Relaxed structures from a DFT study of IrO(CH2CHCHCH2) adsorbed on Ir(111)

They can include metastable forms and reference structures, such as a clean host or a free molecule. Learned potentials proposed many of the starting structures, and made any amorphous part.

A slab (C4H6Ir97O), relaxed in rev-vdW-DF2 with the first 64 atoms held:
108
Lattice="10.9144 0 0 -5.4572 9.4522 0 0 0 30" pbc="T T F"
Ir 1.364 0.788 6
Ir 4.093 0.788 6
Ir 6.822 0.788 6
Ir 9.55 0.788 6
Ir 0 3.151 6
Ir 2.729 3.151 6
Ir 5.457 3.151 6
Ir 8.186 3.151 6
Ir -1.364 5.514 6
Ir 1.364 5.514 6
Ir 4.093 5.514 6
Ir 6.822 5.514 6
Ir -2.729 7.877 6
Ir 0 7.877 6
Ir 2.729 7.877 6
Ir 5.457 7.877 6
Ir 0 0 8.228
Ir 2.729 0 8.228
Ir 5.457 0 8.228
Ir 8.186 0 8.228
Ir -1.364 2.363 8.228
Ir 1.364 2.363 8.228
Ir 4.093 2.363 8.228
Ir 6.822 2.363 8.228
Ir -2.729 4.726 8.228
Ir 0 4.726 8.228
Ir 2.729 4.726 8.228
Ir 5.457 4.726 8.228
Ir -4.093 7.089 8.228
Ir -1.364 7.089 8.228
Ir 1.364 7.089 8.228
Ir 4.093 7.089 8.228
Ir 0 1.575 10.456
Ir 2.729 1.575 10.456
Ir 5.457 1.575 10.456
Ir 8.186 1.575 10.456
Ir -1.364 3.938 10.456
Ir 1.364 3.938 10.456
Ir 4.093 3.938 10.456
Ir 6.822 3.938 10.456
Ir -2.729 6.301 10.456
Ir 0 6.301 10.456
Ir 2.729 6.301 10.456
Ir 5.457 6.301 10.456
Ir -4.093 8.665 10.456
Ir -1.364 8.665 10.456
Ir 1.364 8.665 10.456
Ir 4.093 8.665 10.456
Ir 1.364 0.788 12.684
Ir 4.093 0.788 12.684
Ir 6.822 0.788 12.684
Ir 9.55 0.788 12.684
Ir 0 3.151 12.684
Ir 2.729 3.151 12.684
Ir 5.457 3.151 12.684
Ir 8.186 3.151 12.684
Ir -1.364 5.514 12.684
Ir 1.364 5.514 12.684
Ir 4.093 5.514 12.684
Ir 6.822 5.514 12.684
Ir -2.729 7.877 12.684
Ir 0 7.877 12.684
Ir 2.729 7.877 12.684
Ir 5.457 7.877 12.684
Ir 1.355 2.352 14.9
Ir 4.098 2.365 14.882
Ir 6.835 2.357 14.896
Ir 9.552 2.35 14.923
Ir -2.712 4.712 14.932
Ir -0.018 4.704 14.931
Ir 2.73 4.724 14.882
Ir 5.466 4.736 14.902
Ir -1.364 7.082 14.887
Ir 1.379 7.088 14.889
Ir 4.109 7.108 14.929
Ir 6.807 7.08 14.902
Ir -2.729 9.438 14.891
Ir 0.008 9.447 14.887
Ir 2.758 9.444 14.935
Ir 5.454 9.446 14.916
Ir 0.143 1.527 17.121
Ir 8.056 1.525 17.111
Ir 2.767 1.572 17.069
Ir 5.439 1.572 17.068
Ir 1.408 3.938 17.071
Ir 4.092 3.921 17.058
Ir 6.799 3.926 17.063
Ir -2.713 6.317 17.074
Ir 0.016 6.308 17.072
Ir 2.701 6.285 17.061
Ir 1.346 8.628 17.077
Ir -4.021 8.655 17.065
Ir -1.344 8.654 17.075
Ir -1.357 4.003 17.193
Ir 5.459 6.267 17.156
Ir 4.105 8.672 17.424
Ir 9.52 1.853 19.031
O -1.342 3.685 19.223
C 5.3 6.458 19.264
C 5.099 7.909 19.343
H 6.001 8.507 19.538
H 4.45 5.867 19.628
C 3.857 8.549 19.642
H 6.244 6.125 19.712
H 2.972 7.911 19.751
C 9.296 0.368 20.422
H 8.336 0.527 20.94
H 10.14 0.444 21.13

A slab (C4H6Ir97O), relaxed in rev-vdW-DF2 with the first 64 atoms held:
108
Lattice="10.9144 0 0 -5.4572 9.4522 0 0 0 30" pbc="T T F"
Ir 1.364 0.788 6
Ir 4.093 0.788 6
Ir 6.822 0.788 6
Ir 9.55 0.788 6
Ir 0 3.151 6
Ir 2.729 3.151 6
Ir 5.457 3.151 6
Ir 8.186 3.151 6
Ir -1.364 5.514 6
Ir 1.364 5.514 6
Ir 4.093 5.514 6
Ir 6.822 5.514 6
Ir -2.729 7.877 6
Ir 0 7.877 6
Ir 2.729 7.877 6
Ir 5.457 7.877 6
Ir 0 0 8.228
Ir 2.729 0 8.228
Ir 5.457 0 8.228
Ir 8.186 0 8.228
Ir -1.364 2.363 8.228
Ir 1.364 2.363 8.228
Ir 4.093 2.363 8.228
Ir 6.822 2.363 8.228
Ir -2.729 4.726 8.228
Ir 0 4.726 8.228
Ir 2.729 4.726 8.228
Ir 5.457 4.726 8.228
Ir -4.093 7.089 8.228
Ir -1.364 7.089 8.228
Ir 1.364 7.089 8.228
Ir 4.093 7.089 8.228
Ir 0 1.575 10.456
Ir 2.729 1.575 10.456
Ir 5.457 1.575 10.456
Ir 8.186 1.575 10.456
Ir -1.364 3.938 10.456
Ir 1.364 3.938 10.456
Ir 4.093 3.938 10.456
Ir 6.822 3.938 10.456
Ir -2.729 6.301 10.456
Ir 0 6.301 10.456
Ir 2.729 6.301 10.456
Ir 5.457 6.301 10.456
Ir -4.093 8.665 10.456
Ir -1.364 8.665 10.456
Ir 1.364 8.665 10.456
Ir 4.093 8.665 10.456
Ir 1.364 0.788 12.684
Ir 4.093 0.788 12.684
Ir 6.822 0.788 12.684
Ir 9.55 0.788 12.684
Ir 0 3.151 12.684
Ir 2.729 3.151 12.684
Ir 5.457 3.151 12.684
Ir 8.186 3.151 12.684
Ir -1.364 5.514 12.684
Ir 1.364 5.514 12.684
Ir 4.093 5.514 12.684
Ir 6.822 5.514 12.684
Ir -2.729 7.877 12.684
Ir 0 7.877 12.684
Ir 2.729 7.877 12.684
Ir 5.457 7.877 12.684
Ir -1.363 2.363 14.879
Ir 1.371 2.364 14.884
Ir 4.098 2.372 14.91
Ir 6.819 2.363 14.883
Ir -2.727 4.729 14.886
Ir 0.022 4.74 14.9
Ir 2.739 4.737 14.93
Ir 5.439 4.724 14.9
Ir -1.344 7.101 14.938
Ir 1.382 7.078 14.927
Ir 4.073 7.069 14.918
Ir 6.818 7.084 14.898
Ir -2.701 9.446 14.919
Ir 0.007 9.439 14.94
Ir 2.732 9.43 14.899
Ir 5.456 9.447 14.889
Ir -0.003 1.57 17.076
Ir 2.711 1.595 17.068
Ir 5.479 1.617 17.069
Ir 8.2 1.583 17.064
Ir -1.363 3.924 17.064
Ir 1.341 3.895 17.064
Ir 6.851 3.933 17.069
Ir -0.039 6.197 17.114
Ir -2.761 6.278 17.072
Ir 5.487 6.322 17.056
Ir -4.112 8.667 17.075
Ir 1.446 8.745 17.115
Ir 4.116 8.682 17.074
Ir 4.115 3.927 17.168
Ir -1.43 8.706 17.172
Ir 2.726 6.284 17.423
Ir 0.395 7.691 19.066
O -1.159 8.634 19.224
C 4.14 4.299 19.255
C 3.664 5.702 19.349
H 5.16 4.17 19.637
H 4.397 6.464 19.642
H 3.454 3.576 19.72
H 1.66 5.056 19.72
C 2.291 5.951 19.67
C 1.791 7.096 20.45
H 2.534 7.878 20.666
H 1.247 6.779 21.355

A slab (C4H6Ir97O), relaxed in rev-vdW-DF2 with the first 64 atoms held:
108
Lattice="10.9144 0 0 -5.4572 9.4522 0 0 0 30" pbc="T T F"
Ir 1.364 0.788 6
Ir 4.093 0.788 6
Ir 6.822 0.788 6
Ir 9.55 0.788 6
Ir 0 3.151 6
Ir 2.729 3.151 6
Ir 5.457 3.151 6
Ir 8.186 3.151 6
Ir -1.364 5.514 6
Ir 1.364 5.514 6
Ir 4.093 5.514 6
Ir 6.822 5.514 6
Ir -2.729 7.877 6
Ir 0 7.877 6
Ir 2.729 7.877 6
Ir 5.457 7.877 6
Ir 0 0 8.228
Ir 2.729 0 8.228
Ir 5.457 0 8.228
Ir 8.186 0 8.228
Ir -1.364 2.363 8.228
Ir 1.364 2.363 8.228
Ir 4.093 2.363 8.228
Ir 6.822 2.363 8.228
Ir -2.729 4.726 8.228
Ir 0 4.726 8.228
Ir 2.729 4.726 8.228
Ir 5.457 4.726 8.228
Ir -4.093 7.089 8.228
Ir -1.364 7.089 8.228
Ir 1.364 7.089 8.228
Ir 4.093 7.089 8.228
Ir 0 1.575 10.456
Ir 2.729 1.575 10.456
Ir 5.457 1.575 10.456
Ir 8.186 1.575 10.456
Ir -1.364 3.938 10.456
Ir 1.364 3.938 10.456
Ir 4.093 3.938 10.456
Ir 6.822 3.938 10.456
Ir -2.729 6.301 10.456
Ir 0 6.301 10.456
Ir 2.729 6.301 10.456
Ir 5.457 6.301 10.456
Ir -4.093 8.665 10.456
Ir -1.364 8.665 10.456
Ir 1.364 8.665 10.456
Ir 4.093 8.665 10.456
Ir 1.364 0.788 12.684
Ir 4.093 0.788 12.684
Ir 6.822 0.788 12.684
Ir 9.55 0.788 12.684
Ir 0 3.151 12.684
Ir 2.729 3.151 12.684
Ir 5.457 3.151 12.684
Ir 8.186 3.151 12.684
Ir -1.364 5.514 12.684
Ir 1.364 5.514 12.684
Ir 4.093 5.514 12.684
Ir 6.822 5.514 12.684
Ir -2.729 7.877 12.684
Ir 0 7.877 12.684
Ir 2.729 7.877 12.684
Ir 5.457 7.877 12.684
Ir 5.474 0.007 14.917
Ir 8.178 0.004 14.928
Ir 9.54 2.349 14.901
Ir 1.367 2.357 14.894
Ir 4.112 2.355 14.902
Ir 6.827 2.361 14.924
Ir -0.001 4.722 14.886
Ir 2.734 4.724 14.888
Ir 5.48 4.707 14.939
Ir 8.168 4.702 14.94
Ir -4.086 7.083 14.889
Ir -1.357 7.086 14.888
Ir 1.369 7.115 14.91
Ir 4.091 7.088 14.891
Ir -5.454 9.446 14.89
Ir -2.72 9.45 14.893
Ir 5.388 1.531 17.123
Ir 8.294 1.507 17.127
Ir 0.028 1.568 17.077
Ir 2.728 1.565 17.077
Ir -1.308 3.936 17.072
Ir 1.374 3.931 17.074
Ir 4.054 3.938 17.071
Ir -2.705 6.325 17.07
Ir -0.008 6.271 17.06
Ir 2.749 6.271 17.064
Ir 5.454 6.331 17.073
Ir 4.13 8.644 17.075
Ir -4.076 8.656 17.08
Ir -1.369 8.653 17.075
Ir 6.816 4.014 17.216
Ir 1.37 8.614 17.237
Ir 6.886 2.173 19.116
O 6.842 4.082 19.186
C 1.366 8.295 19.363
H 0.631 7.505 19.568
H 2.375 7.945 19.621
C 6.483 0.094 20.059
H 5.435 0.237 20.344
H 8.531 0.554 20.674
C 7.484 0.87 20.705
C 7.092 2.133 21.248
H 7.855 2.801 21.648
H 6.087 2.26 21.665

A slab (C4H6Ir97O), relaxed in rev-vdW-DF2 with the first 64 atoms held:
108
Lattice="10.9144 0 0 -5.4572 9.4522 0 0 0 30" pbc="T T F"
Ir 1.364 0.788 6
Ir 4.093 0.788 6
Ir 6.822 0.788 6
Ir 9.55 0.788 6
Ir 0 3.151 6
Ir 2.729 3.151 6
Ir 5.457 3.151 6
Ir 8.186 3.151 6
Ir -1.364 5.514 6
Ir 1.364 5.514 6
Ir 4.093 5.514 6
Ir 6.822 5.514 6
Ir -2.729 7.877 6
Ir 0 7.877 6
Ir 2.729 7.877 6
Ir 5.457 7.877 6
Ir 0 0 8.228
Ir 2.729 0 8.228
Ir 5.457 0 8.228
Ir 8.186 0 8.228
Ir -1.364 2.363 8.228
Ir 1.364 2.363 8.228
Ir 4.093 2.363 8.228
Ir 6.822 2.363 8.228
Ir -2.729 4.726 8.228
Ir 0 4.726 8.228
Ir 2.729 4.726 8.228
Ir 5.457 4.726 8.228
Ir -4.093 7.089 8.228
Ir -1.364 7.089 8.228
Ir 1.364 7.089 8.228
Ir 4.093 7.089 8.228
Ir 0 1.575 10.456
Ir 2.729 1.575 10.456
Ir 5.457 1.575 10.456
Ir 8.186 1.575 10.456
Ir -1.364 3.938 10.456
Ir 1.364 3.938 10.456
Ir 4.093 3.938 10.456
Ir 6.822 3.938 10.456
Ir -2.729 6.301 10.456
Ir 0 6.301 10.456
Ir 2.729 6.301 10.456
Ir 5.457 6.301 10.456
Ir -4.093 8.665 10.456
Ir -1.364 8.665 10.456
Ir 1.364 8.665 10.456
Ir 4.093 8.665 10.456
Ir 1.364 0.788 12.684
Ir 4.093 0.788 12.684
Ir 6.822 0.788 12.684
Ir 9.55 0.788 12.684
Ir 0 3.151 12.684
Ir 2.729 3.151 12.684
Ir 5.457 3.151 12.684
Ir 8.186 3.151 12.684
Ir -1.364 5.514 12.684
Ir 1.364 5.514 12.684
Ir 4.093 5.514 12.684
Ir 6.822 5.514 12.684
Ir -2.729 7.877 12.684
Ir 0 7.877 12.684
Ir 2.729 7.877 12.684
Ir 5.457 7.877 12.684
Ir 2.726 0.001 14.887
Ir 5.47 0.002 14.897
Ir 8.209 0 14.926
Ir 10.903 0 14.925
Ir -1.353 2.348 14.93
Ir 1.349 2.354 14.912
Ir 4.092 2.361 14.893
Ir 6.841 2.357 14.909
Ir -2.715 4.713 14.902
Ir 0.001 4.714 14.89
Ir 2.728 4.722 14.899
Ir 5.456 4.73 14.9
Ir -1.359 7.082 14.893
Ir 1.376 7.092 14.892
Ir 4.097 7.109 14.919
Ir 6.819 7.089 14.891
Ir 2.742 1.569 17.073
Ir 5.424 1.567 17.077
Ir 1.363 3.936 17.078
Ir 4.087 3.93 17.072
Ir 6.825 3.947 17.096
Ir -2.722 6.327 17.076
Ir 0.01 6.29 17.072
Ir 2.712 6.28 17.07
Ir 5.472 6.271 17.058
Ir -4.032 8.653 17.056
Ir -1.343 8.658 17.076
Ir 1.363 8.65 17.076
Ir 0.024 1.553 17.176
Ir 8.117 1.589 17.154
Ir -1.365 3.982 17.167
Ir 4.117 8.627 17.28
Ir 8.171 3.168 19.203
C 9.646 0.071 19.317
C -0.336 1.228 19.262
C 4.581 8.16 19.379
H 5.635 7.908 19.535
H 8.622 0.308 19.625
H 0.663 0.978 19.66
H 3.875 7.43 19.779
C -0.885 2.48 19.889
H -0.149 3.295 19.885
O 7.239 3.571 20.589
H -1.21 2.281 20.932
